Relaxed structures: C2/m Al2O3(100) on F-43m AlAs(100)

2 cells of Al2O3(100) on 2 of AlAs(100), with [010] along [001]; the film is strained by +1.0% and −2.4% in the plane and +0.7% along its normal. The learned potential PET-MAD placed the film on the substrate, for up to three pairs of terminations. DFT then relaxed up to 6 Å on each side of the interface, with the rest of the substrate held and the rest of the film rigid, and the same atoms of each slab alone.

The interface (46 Al, 14 As and 48 O atoms), relaxed in r2SCAN+rVV10:
108
Lattice="4.0073 4.0073 0 -4.0073 4.0073 0 0 0 56" pbc="T T F"
As -2.002 3.728 7.53
As 2.004 4.293 7.532
Al 2.007 2.007 7.708
Al -4.006 4.005 9.002
Al 0 4.005 9.002
As 0.015 2 10.452
As -0.015 6.009 10.451
Al -2.004 2.004 11.864
Al 2.004 2.004 11.864
As -2.004 4.007 13.281
As 2.004 4.007 13.281
Al 0 0 14.698
Al 0 4.007 14.698
As 0 2.004 16.115
As 0 6.011 16.115
Al -2.004 2.004 17.532
Al 2.004 2.004 17.532
As -2.004 4.007 18.948
As 2.004 4.007 18.948
Al -0.001 4.007 20.358
Al 0.001 8.011 20.367
As -0.003 2.009 21.775
As 0.008 6.002 21.782
Al -1.997 2.031 23.213
Al -2.005 5.974 23.189
As -2.314 4.017 24.651
As 2.169 3.986 24.659
Al -0.087 4.034 25.294
O 0.113 3.874 27.175
O -1.721 1.795 27.375
O 1.925 2.071 27.42
Al 2.186 3.923 27.398
O -3.983 4.021 27.471
Al 0.112 1.838 27.633
Al -2.853 2.883 28.198
Al -0.952 4.963 28.211
O -1.864 3.897 29.236
O 0.131 5.884 29.213
O 2.051 3.957 29.337
O 0.066 1.976 29.418
Al 1.114 2.945 30.393
Al 3.086 4.914 30.364
Al -1.958 3.978 31.102
Al 0.051 5.977 31.094
O -3.809 3.818 31.155
O -1.795 5.828 31.167
O -2.004 2.012 31.284
O 0.006 4.026 31.297
O -1.842 3.866 33.05
O 0.161 5.87 33.05
Al -1.883 1.896 33.228
O -0.032 2.049 33.178
Al 0.121 3.9 33.228
O 1.972 4.052 33.178
Al -2.935 4.947 33.98
Al -0.931 6.951 33.98
O -3.898 3.907 34.992
O -1.894 5.91 34.992
O -1.967 1.989 35.088
O 0.036 3.993 35.088
Al -0.928 2.954 36.1
Al 1.076 4.957 36.1
O 0.175 1.843 36.901
O 2.179 3.847 36.901
Al -3.985 3.998 36.853
Al -1.981 6.002 36.853
O -2.018 4.035 37.031
O -0.014 6.039 37.031
O -3.862 3.883 38.789
O -1.859 5.886 38.789
O -2.051 2.065 38.917
O -0.048 4.069 38.917
Al -1.899 3.916 38.967
Al 0.105 5.92 38.967
Al -0.948 0.956 39.719
Al 1.056 2.96 39.719
O 0.093 1.919 40.731
O 2.097 3.923 40.731
O -1.984 4.009 40.827
O 0.02 6.013 40.827
Al -2.948 2.97 41.839
Al -0.944 4.974 41.839
O -1.845 1.86 42.64
Al 0.006 2.011 42.592
O 0.159 3.863 42.64
Al 2.01 4.014 42.592
O -0.031 0.044 42.77
O 1.973 2.048 42.77
O 0.126 1.892 44.523
O 2.129 3.896 44.523
O -2.084 4.101 44.625
O -0.08 6.105 44.625
Al -3.928 3.941 44.727
Al -1.924 5.945 44.727
Al -0.976 2.993 45.399
Al 1.028 4.997 45.399
O -1.95 1.964 46.397
O 0.054 3.967 46.397
O -3.993 4.007 46.609
O -1.989 6.011 46.609
Al -2.979 4.997 47.652
Al -0.975 7.001 47.652
Al -1.97 1.984 48.215
Al 0.033 3.987 48.215
O -0.099 2.116 48.483
O -1.844 3.861 48.457
O 1.905 4.119 48.483
O 0.16 5.865 48.457

The strained slab of C2/m Al2O3(100) alone (32 Al and 48 O atoms), relaxed in r2SCAN+rVV10:
80
Lattice="4.0073 4.0073 0 -4.0073 4.0073 0 0 0 34.56" pbc="T T F"
O -0.029 0.044 6.733
O -1.777 1.792 6.708
O 1.975 2.048 6.733
O 0.226 3.796 6.707
Al 0.096 1.923 6.97
Al 2.099 3.926 6.97
Al -2.902 2.917 7.536
Al -0.899 4.921 7.536
O -1.889 3.908 8.577
O 0.115 5.911 8.577
O 0.076 1.943 8.788
O 2.08 3.946 8.788
Al -0.898 0.914 9.787
Al 1.105 2.917 9.786
Al -1.953 3.972 10.46
Al 0.051 5.976 10.46
O -3.796 3.812 10.552
O -1.793 5.816 10.552
O -2.001 2.016 10.659
O 0.003 4.019 10.659
O -1.841 3.863 12.42
O 0.162 5.867 12.42
O -0.031 2.046 12.548
O 1.973 4.049 12.548
Al -1.882 1.893 12.598
Al 0.122 3.897 12.598
Al -2.934 4.944 13.35
Al -0.93 6.948 13.35
O -3.897 3.904 14.362
O -1.893 5.907 14.362
O -1.966 1.986 14.457
O 0.037 3.99 14.457
Al -0.927 2.951 15.47
Al 1.077 4.955 15.47
Al -3.984 3.995 16.222
Al -1.98 5.999 16.222
O 0.176 1.84 16.27
O 2.18 3.844 16.27
O -2.017 4.032 16.401
O -0.013 6.036 16.401
O -3.861 3.88 18.159
O -1.858 5.883 18.159
O -2.05 2.062 18.287
Al -1.898 3.913 18.337
O -0.047 4.066 18.287
Al 0.106 5.917 18.337
Al -0.947 0.953 19.088
Al 1.057 2.957 19.088
O 0.094 1.916 20.101
O 2.098 3.92 20.101
O -1.982 4.006 20.196
O 0.021 6.01 20.196
Al -2.947 2.967 21.209
Al -0.943 4.971 21.209
O -1.844 1.857 22.009
Al 0.007 2.008 21.961
O 0.16 3.86 22.009
Al 2.011 4.011 21.961
O -0.03 0.041 22.14
O 1.974 2.045 22.14
O 0.126 1.889 23.892
O 2.13 3.893 23.892
O -2.083 4.098 23.995
O -0.079 6.102 23.995
Al -3.927 3.938 24.097
Al -1.923 5.942 24.097
Al -0.975 2.99 24.769
Al 1.029 4.994 24.769
O -1.949 1.961 25.767
O 0.054 3.965 25.767
O -3.992 4.004 25.978
O -1.988 6.008 25.978
Al -2.978 4.994 27.022
Al -0.974 6.998 27.022
Al -1.969 1.98 27.585
Al 0.034 3.984 27.585
O -1.843 3.858 27.827
O 0.161 5.862 27.827
O -0.098 2.113 27.852
O 1.906 4.116 27.852

The interface (46 Al, 14 As and 48 O atoms), relaxed in r2SCAN+rVV10:
108
Lattice="4.0073 4.0073 0 -4.0073 4.0073 0 0 0 57.6" pbc="T T F"
As -2.001 3.984 6.605
Al -3.483 4.006 8.398
Al -0.526 4.009 8.402
As 0.004 2.005 9.714
As 0 6.012 9.716
Al 2.004 2.027 11.145
Al 2.005 5.987 11.143
As -2.004 4.007 12.554
As 2.004 4.007 12.554
Al 0 0 13.971
Al 0 4.007 13.971
As 0 2.004 15.388
As 0 6.011 15.388
Al -2.004 2.004 16.805
Al 2.004 2.004 16.805
As -2.004 4.007 18.222
As 2.004 4.007 18.222
Al 0 0 19.638
Al 0 4.007 19.638
As -0.013 6.011 21.042
As 0.019 2.004 21.063
Al 1.988 6.011 22.434
Al -1.978 6.013 22.501
As -2.025 3.972 23.902
As 1.981 4.044 23.906
Al -0.016 0.509 25.231
Al -0.02 3.496 25.234
As 0.404 1.999 26.941
O -0.066 0.242 29.887
O -1.822 1.996 29.866
O 1.942 2.256 29.893
O 0.189 4.009 29.857
Al 0.054 2.129 30.099
Al 2.063 4.133 30.124
Al -2.94 3.122 30.697
Al -0.935 5.127 30.694
O -1.923 4.112 31.732
O 0.079 6.115 31.735
O 0.039 2.148 31.928
O 2.043 4.152 31.94
Al -0.932 1.121 32.933
Al 1.067 3.12 32.933
Al -1.988 4.176 33.615
Al 0.015 6.181 33.615
O -3.833 4.018 33.704
O -1.83 6.021 33.704
O -2.035 2.22 33.812
O -0.033 4.222 33.812
O -1.877 4.066 35.574
O 0.127 6.07 35.574
O -0.065 2.248 35.702
O 1.938 4.252 35.702
Al -1.917 2.096 35.752
Al 0.087 4.1 35.752
Al 1.038 1.14 36.504
Al 3.042 3.143 36.504
O 0.075 0.099 37.516
O 2.079 2.103 37.516
O -2.001 2.189 37.612
O 0.002 4.193 37.612
Al -0.962 3.154 38.624
Al 1.042 5.157 38.624
Al -0.011 0.191 39.377
O 0.141 2.043 39.425
Al 1.992 2.194 39.377
O 2.145 4.047 39.425
O -2.052 4.235 39.555
O -0.049 6.239 39.555
O -3.896 4.082 41.313
O -1.893 6.086 41.313
O -2.085 2.265 41.441
O -0.082 4.268 41.441
Al -1.933 4.116 41.491
Al 0.071 6.12 41.491
Al -0.982 1.156 42.243
Al 1.022 3.16 42.243
O 0.059 2.119 43.255
O 2.063 4.123 43.255
O -2.018 4.209 43.351
O -0.014 6.213 43.351
Al -2.982 3.17 44.363
Al -0.978 5.174 44.363
Al -0.028 2.211 45.116
Al 1.976 4.214 45.116
O -1.879 2.059 45.164
O 0.125 4.063 45.164
O -0.065 0.244 45.294
O 1.939 2.248 45.294
O 0.091 2.092 47.047
O 2.095 4.096 47.047
O -2.118 4.301 47.149
O -0.114 6.305 47.149
Al 0.045 0.134 47.251
Al 2.049 2.137 47.251
Al -1.01 3.193 47.923
Al 0.994 5.197 47.923
O -1.984 2.164 48.921
O 0.019 4.167 48.921
O -0.019 0.199 49.133
O 1.984 2.203 49.133
Al 0.994 1.19 50.176
Al 2.998 3.193 50.176
Al -2.004 2.183 50.739
Al -0.001 4.187 50.739
O -0.133 2.316 51.007
O -1.878 4.061 50.981
O 1.871 4.319 51.007
O 0.126 6.065 50.981
